Relaxed structures from a DFT study of MeOH adsorbed on hydroxylated β-Ga2O3(010), with 5.8 terminal OH and 5.8 bridging OH per nm²

They can include metastable forms and reference structures, such as a clean host or a free molecule. Learned potentials proposed many of the starting structures, and made any amorphous part.

A slab (CGa48H36O89), relaxed in r2SCAN+rVV10 with the first 64 atoms held:
174
Lattice="11.595 0 0 -2.9132 11.8541 0 0 0 29" pbc="T T F"
H 0.086 2.013 5
H 5.877 2.017 5.003
H 3.481 5.823 5.08
H 9.279 5.826 5.08
H 0.776 6.104 5.14
H 6.575 6.106 5.142
H 3.143 9.469 5.338
H 8.938 9.467 5.337
O 2.661 6.245 5.365
O 8.458 6.245 5.366
O -0.102 5.953 5.536
O 5.697 5.956 5.538
O 2.764 10.25 5.752
O 8.56 10.249 5.751
O -0.211 1.915 5.909
O 5.583 1.913 5.912
H -0.789 7.461 6.334
H 5.008 7.463 6.335
H 4.661 0.448 6.402
H 10.461 0.448 6.402
H -1.98 11.414 6.382
H 3.818 11.414 6.382
H 4.384 3.201 6.571
H 10.173 3.206 6.567
Ga 0.117 4.928 7.009
Ga 5.914 4.929 7.009
Ga 2.827 6.977 6.999
Ga 8.624 6.977 7
O 1.466 0.061 7.066
O 7.263 0.061 7.067
O -1.32 7.886 7.054
O 4.476 7.888 7.054
O 1.3 11.826 7.138
O 7.098 11.827 7.137
O 1.547 3.789 7.156
O 7.344 3.789 7.156
O 4.306 3.982 7.152
O 10.102 3.982 7.155
O 1.374 8.075 7.207
O 7.172 8.075 7.207
Ga 1.709 9.922 7.244
Ga 7.506 9.922 7.244
Ga 1.116 1.959 7.26
Ga 6.912 1.959 7.261
Ga 2.921 4.041 8.534
Ga 8.717 4.042 8.535
Ga 4.236 1.048 8.644
Ga 10.034 1.049 8.644
O 2.686 2.036 8.598
O 8.483 2.036 8.598
O 0.06 5.902 8.586
O 5.857 5.903 8.587
O 2.857 5.961 8.554
O 8.654 5.961 8.554
Ga -0.029 7.827 8.558
Ga 5.768 7.827 8.558
O 0.17 9.835 8.603
O 5.967 9.835 8.604
Ga -1.381 10.825 8.586
Ga 4.416 10.825 8.587
O 2.834 9.941 8.747
O 8.632 9.941 8.747
O 0.025 1.931 8.768
O 5.823 1.93 8.769
O -1.294 7.88 10.04
O 4.507 7.883 10.04
O 1.544 3.85 10.133
O 7.337 3.85 10.133
O 4.146 3.982 10.06
O 9.947 3.981 10.05
Ga -0.032 4.836 10.069
Ga 5.758 4.842 10.074
Ga 2.9 7.003 10.071
Ga 8.693 7.005 10.068
O 1.329 8.009 10.137
O 7.127 8.015 10.138
O 4.279 0.043 10.185
O 10.071 0.052 10.191
Ga 1.332 1.874 10.216
Ga 7.126 1.871 10.221
Ga 1.549 9.987 10.211
Ga 7.344 9.996 10.211
O -1.399 11.814 10.154
O 4.392 11.816 10.158
O 2.78 2.055 11.649
Ga 2.987 4.048 11.591
Ga 8.774 4.048 11.56
O 0.044 5.895 11.577
O 5.836 5.9 11.58
O 2.816 5.97 11.591
O 8.604 5.964 11.586
Ga -0.126 7.81 11.562
Ga 5.675 7.821 11.565
O 0.094 9.788 11.646
O 5.892 9.81 11.645
Ga 4.355 1.062 11.725
Ga 10.152 1.071 11.734
O 0.174 1.927 11.738
O 5.966 1.932 11.743
O 8.571 2.066 11.661
O 2.712 9.919 11.741
O 8.505 9.942 11.743
Ga -1.473 10.805 11.703
Ga 4.316 10.808 11.709
O 10.065 4.025 13.016
O -1.411 7.84 13.021
O 4.389 7.873 13.019
O 4.246 4.024 13.062
Ga 0.077 4.873 13.092
Ga 5.84 4.887 13.103
Ga 2.815 6.968 13.13
Ga 8.588 6.972 13.12
O 4.282 0.007 13.23
Ga 1.438 1.886 13.234
O 1.637 3.912 13.158
O 7.411 3.915 13.182
O 1.24 7.932 13.175
O 7.04 7.961 13.15
Ga 1.449 9.944 13.228
Ga 7.243 9.974 13.226
O 10.076 0.049 13.265
Ga 7.204 1.896 13.259
O -1.43 11.816 13.251
O 4.363 11.826 13.257
Ga 8.96 4.006 14.514
Ga -0.294 7.846 14.526
Ga 5.51 7.863 14.527
O 0.031 2.007 14.603
O 2.813 2.114 14.588
O 8.58 2.166 14.627
Ga 3.13 3.993 14.617
O 5.905 5.972 14.609
O 0.045 9.695 14.59
O 5.855 9.709 14.589
O 5.839 1.943 14.66
O 0.078 5.912 14.653
O 2.875 5.947 14.683
O 8.628 5.922 14.664
O 2.751 9.89 14.741
O 8.547 9.883 14.734
Ga 4.234 0.996 14.792
Ga 10.026 1.061 14.824
Ga -1.4 10.805 14.801
Ga 4.401 10.806 14.803
H 5.706 2.761 15.184
H 0.169 2.706 15.256
H -0.532 5.458 15.291
H 5.45 5.474 15.329
H 9.153 6.425 15.348
H 3.419 6.462 15.35
H 2.215 10.302 15.461
H 8.01 10.29 15.452
O 4.605 4.026 15.839
O 10.179 4.11 15.956
O -1.334 7.529 16.036
O 4.476 7.554 16.043
O 1.625 4.021 16.094
H 1.225 4.898 16.177
O 10.267 0.041 16.299
O 1.508 11.837 16.28
H -1.729 8.321 16.412
H 4.087 8.345 16.427
O 4.583 11.531 16.44
O -1.297 11.565 16.434
H 6.7 0.149 16.709
H 0.632 11.674 16.668
H 6.476 11.726 16.686
H -2.179 11.841 16.722
H 4.387 4.005 16.773
H 9.76 4.312 16.797
H 2.009 2.283 17.067
C 1.609 3.264 17.317
H 0.58 3.163 17.664
H 2.218 3.748 18.084

A slab (CGa48H36O89), relaxed in r2SCAN+rVV10 with the first 64 atoms held:
174
Lattice="11.595 0 0 -2.9132 11.8541 0 0 0 29" pbc="T T F"
H 0.086 2.013 5
H 5.877 2.017 5.003
H 3.481 5.823 5.08
H 9.279 5.826 5.08
H 0.776 6.104 5.14
H 6.575 6.106 5.142
H 3.143 9.469 5.338
H 8.938 9.467 5.337
O 2.661 6.245 5.365
O 8.458 6.245 5.366
O -0.102 5.953 5.536
O 5.697 5.956 5.538
O 2.764 10.25 5.752
O 8.56 10.249 5.751
O -0.211 1.915 5.909
O 5.583 1.913 5.912
H -0.789 7.461 6.334
H 5.008 7.463 6.335
H 4.661 0.448 6.402
H 10.461 0.448 6.402
H -1.98 11.414 6.382
H 3.818 11.414 6.382
H 4.384 3.201 6.571
H 10.173 3.206 6.567
Ga 0.117 4.928 7.009
Ga 5.914 4.929 7.009
Ga 2.827 6.977 6.999
Ga 8.624 6.977 7
O 1.466 0.061 7.066
O 7.263 0.061 7.067
O -1.32 7.886 7.054
O 4.476 7.888 7.054
O 1.3 11.826 7.138
O 7.098 11.827 7.137
O 1.547 3.789 7.156
O 7.344 3.789 7.156
O 4.306 3.982 7.152
O 10.102 3.982 7.155
O 1.374 8.075 7.207
O 7.172 8.075 7.207
Ga 1.709 9.922 7.244
Ga 7.506 9.922 7.244
Ga 1.116 1.959 7.26
Ga 6.912 1.959 7.261
Ga 2.921 4.041 8.534
Ga 8.717 4.042 8.535
Ga 4.236 1.048 8.644
Ga 10.034 1.049 8.644
O 2.686 2.036 8.598
O 8.483 2.036 8.598
O 0.06 5.902 8.586
O 5.857 5.903 8.587
O 2.857 5.961 8.554
O 8.654 5.961 8.554
Ga -0.029 7.827 8.558
Ga 5.768 7.827 8.558
O 0.17 9.835 8.603
O 5.967 9.835 8.604
Ga -1.381 10.825 8.586
Ga 4.416 10.825 8.587
O 2.834 9.941 8.747
O 8.632 9.941 8.747
O 0.025 1.931 8.768
O 5.823 1.93 8.769
O -1.295 7.885 10.037
O 4.508 7.875 10.042
O 7.338 3.85 10.135
O 1.543 3.851 10.138
O 4.146 3.986 10.064
O 9.945 3.979 10.053
Ga -0.034 4.834 10.067
Ga 5.76 4.843 10.078
Ga 2.899 6.999 10.073
Ga 8.696 7.002 10.07
O 1.331 8.011 10.134
O 7.126 8.009 10.14
O -1.401 11.82 10.146
O 4.279 0.046 10.186
O 10.072 0.049 10.188
Ga 1.332 1.879 10.213
Ga 7.124 1.874 10.223
Ga 1.554 9.989 10.21
Ga 7.34 9.991 10.208
O 4.394 11.818 10.157
O 2.78 2.058 11.644
Ga 8.775 4.043 11.569
Ga 2.997 4.051 11.605
O 0.038 5.903 11.567
O 5.835 5.888 11.593
O 2.808 5.97 11.598
O 8.615 5.958 11.589
Ga -0.124 7.817 11.558
Ga 5.673 7.811 11.569
O 0.099 9.793 11.638
O 5.89 9.806 11.644
Ga 4.359 1.066 11.724
Ga 10.149 1.062 11.732
O 0.169 1.926 11.742
O 5.968 1.938 11.75
O 8.573 2.061 11.662
O 2.717 9.931 11.739
O 8.501 9.938 11.736
Ga -1.475 10.793 11.68
Ga 4.321 10.816 11.712
O 10.089 3.992 13.014
O -1.421 7.866 13.01
O 4.39 7.874 13.02
O 4.227 4.021 13.091
Ga 0.077 4.885 13.079
Ga 5.832 4.867 13.117
Ga 2.811 6.976 13.134
Ga 8.592 6.965 13.123
O 4.295 0.016 13.233
Ga 1.443 1.885 13.21
O 1.62 3.903 13.172
O 7.423 3.912 13.189
O 1.243 7.957 13.161
O 7.043 7.953 13.153
Ga 1.454 9.954 13.225
Ga 7.236 9.963 13.218
O -1.409 11.807 13.215
O 10.075 0.041 13.262
Ga 7.224 1.908 13.267
O 4.37 11.837 13.262
Ga 9.018 4.012 14.536
Ga -0.299 7.856 14.514
Ga 5.506 7.853 14.532
O 2.809 2.108 14.576
O 8.63 2.175 14.633
O 0.089 5.963 14.593
O 5.906 5.962 14.617
O 0.045 9.705 14.608
O 5.855 9.704 14.584
O 0.135 1.923 14.714
O 5.863 1.955 14.678
Ga 3.066 4.006 14.656
O 8.648 5.908 14.665
O 2.873 5.95 14.672
O 2.751 9.897 14.737
O 8.545 9.875 14.743
Ga 4.25 1.02 14.786
Ga 10.062 1.055 14.826
Ga -1.41 10.803 14.76
Ga 4.407 10.805 14.8
H 5.711 2.78 15.188
H -0.418 5.5 15.303
H 5.429 5.475 15.331
H 9.191 6.425 15.333
H 0.693 1.535 15.419
H 3.372 6.455 15.37
H 7.994 10.307 15.438
H 2.217 10.298 15.461
H 0.681 3.909 15.948
O 4.56 4.019 15.851
O 10.278 4.133 15.952
O -1.371 7.527 16.008
O 4.486 7.559 16.054
O 1.608 4.025 16.237
O 4.408 0 16.276
H -1.845 8.301 16.327
O -1.416 11.793 16.29
O 7.334 11.848 16.289
O 4.585 11.521 16.442
H 4.13 8.354 16.462
H 6.71 0.153 16.711
H -2.279 11.709 16.726
H 0.621 11.699 16.664
H 6.445 11.698 16.661
H 4.363 4.039 16.79
H 9.904 4.449 16.779
H 2.24 2.212 17.063
C 1.805 3.163 17.373
H 0.845 2.984 17.857
H 2.461 3.678 18.075

A slab (CGa48H36O89), relaxed in r2SCAN+rVV10 with the first 64 atoms held:
174
Lattice="11.595 0 0 -2.9132 11.8541 0 0 0 29" pbc="T T F"
H 0.086 2.013 5
H 5.877 2.017 5.003
H 3.481 5.823 5.08
H 9.279 5.826 5.08
H 0.776 6.104 5.14
H 6.575 6.106 5.142
H 3.143 9.469 5.338
H 8.938 9.467 5.337
O 2.661 6.245 5.365
O 8.458 6.245 5.366
O -0.102 5.953 5.536
O 5.697 5.956 5.538
O 2.764 10.25 5.752
O 8.56 10.249 5.751
O -0.211 1.915 5.909
O 5.583 1.913 5.912
H -0.789 7.461 6.334
H 5.008 7.463 6.335
H 4.661 0.448 6.402
H 10.461 0.448 6.402
H -1.98 11.414 6.382
H 3.818 11.414 6.382
H 4.384 3.201 6.571
H 10.173 3.206 6.567
Ga 0.117 4.928 7.009
Ga 5.914 4.929 7.009
Ga 2.827 6.977 6.999
Ga 8.624 6.977 7
O 1.466 0.061 7.066
O 7.263 0.061 7.067
O -1.32 7.886 7.054
O 4.476 7.888 7.054
O 1.3 11.826 7.138
O 7.098 11.827 7.137
O 1.547 3.789 7.156
O 7.344 3.789 7.156
O 4.306 3.982 7.152
O 10.102 3.982 7.155
O 1.374 8.075 7.207
O 7.172 8.075 7.207
Ga 1.709 9.922 7.244
Ga 7.506 9.922 7.244
Ga 1.116 1.959 7.26
Ga 6.912 1.959 7.261
Ga 2.921 4.041 8.534
Ga 8.717 4.042 8.535
Ga 4.236 1.048 8.644
Ga 10.034 1.049 8.644
O 2.686 2.036 8.598
O 8.483 2.036 8.598
O 0.06 5.902 8.586
O 5.857 5.903 8.587
O 2.857 5.961 8.554
O 8.654 5.961 8.554
Ga -0.029 7.827 8.558
Ga 5.768 7.827 8.558
O 0.17 9.835 8.603
O 5.967 9.835 8.604
Ga -1.381 10.825 8.586
Ga 4.416 10.825 8.587
O 2.834 9.941 8.747
O 8.632 9.941 8.747
O 0.025 1.931 8.768
O 5.823 1.93 8.769
O 4.151 3.982 10.05
O -1.291 7.878 10.042
O 4.506 7.884 10.041
O 1.543 3.852 10.13
O 7.338 3.85 10.134
O 9.947 3.984 10.051
Ga -0.034 4.843 10.076
Ga 5.762 4.843 10.073
Ga 2.901 7.003 10.073
Ga 8.693 7.007 10.067
O 1.33 8.008 10.141
O 7.126 8.017 10.139
O 4.277 0.042 10.185
O 10.072 0.048 10.189
Ga 1.332 1.871 10.211
Ga 7.127 1.871 10.221
Ga 1.551 9.986 10.214
Ga 7.343 9.993 10.211
O -1.401 11.812 10.154
O 4.393 11.815 10.157
O 2.778 2.056 11.641
Ga 2.985 4.048 11.566
Ga 8.779 4.05 11.566
O 0.05 5.892 11.59
O 5.841 5.905 11.577
O 2.819 5.967 11.595
O 8.607 5.968 11.584
Ga -0.125 7.806 11.568
Ga 5.669 7.824 11.57
Ga 4.356 1.063 11.724
Ga 10.148 1.065 11.732
O 0.167 1.93 11.729
O 5.971 1.923 11.745
O 8.573 2.063 11.655
O 0.097 9.788 11.65
O 5.888 9.809 11.651
O 2.71 9.927 11.747
O 8.501 9.941 11.746
Ga -1.473 10.796 11.698
Ga 4.314 10.813 11.712
O 4.282 4.004 13.013
O 10.066 4.021 13.013
O -1.412 7.855 13.021
O 4.38 7.854 13.026
Ga 0.076 4.866 13.113
Ga 5.866 4.892 13.096
Ga 2.803 6.952 13.146
Ga 8.592 6.975 13.12
O 4.281 0.015 13.237
Ga 1.418 1.888 13.219
O 1.651 3.913 13.156
O 7.424 3.914 13.175
O 1.244 7.94 13.188
O 7.035 7.958 13.158
Ga 1.45 9.946 13.238
Ga 7.24 9.973 13.232
O -1.422 11.819 13.237
O 10.085 0.053 13.27
Ga 7.222 1.901 13.256
O 4.368 11.83 13.259
Ga 3.18 3.977 14.528
Ga 8.988 4.015 14.535
Ga -0.302 7.838 14.537
Ga 5.499 7.856 14.534
O 0.031 2.079 14.583
O 2.802 2.124 14.574
O 8.592 2.169 14.618
O 0.08 5.927 14.636
O 5.883 5.952 14.618
O 0.041 9.699 14.609
O 5.855 9.704 14.594
O 5.843 1.954 14.661
O 2.848 5.883 14.682
O 8.616 5.926 14.657
O 2.756 9.908 14.748
Ga 4.239 1.012 14.79
Ga 10.058 1.095 14.818
O 8.553 9.897 14.752
Ga -1.397 10.821 14.791
Ga 4.412 10.816 14.808
H 5.742 2.749 15.219
H 5.425 5.476 15.349
H 9.161 6.425 15.333
H 0.4 2.457 15.417
H -0.401 5.437 15.351
H 3.372 6.383 15.37
H 2.222 10.313 15.47
H 8.006 10.325 15.452
O 4.5 4.011 15.874
O 10.147 4.124 15.993
O -1.371 7.533 16.027
O 4.446 7.537 16.028
O 4.416 0.003 16.281
O 10.293 0.061 16.292
H -1.815 8.319 16.357
H 4.061 8.321 16.429
O 4.618 11.545 16.44
O -1.353 11.736 16.366
H 1.765 1.851 16.631
H 6.756 0.194 16.713
H 0.64 11.686 16.686
H 6.498 11.75 16.676
H -2.267 11.802 16.691
O 1.437 2.754 16.806
H 4.154 3.92 16.767
H 9.736 4.47 16.79
H -0.194 2.086 17.931
C 0.684 2.733 18.022
H 0.353 3.752 18.209
H 1.303 2.395 18.857
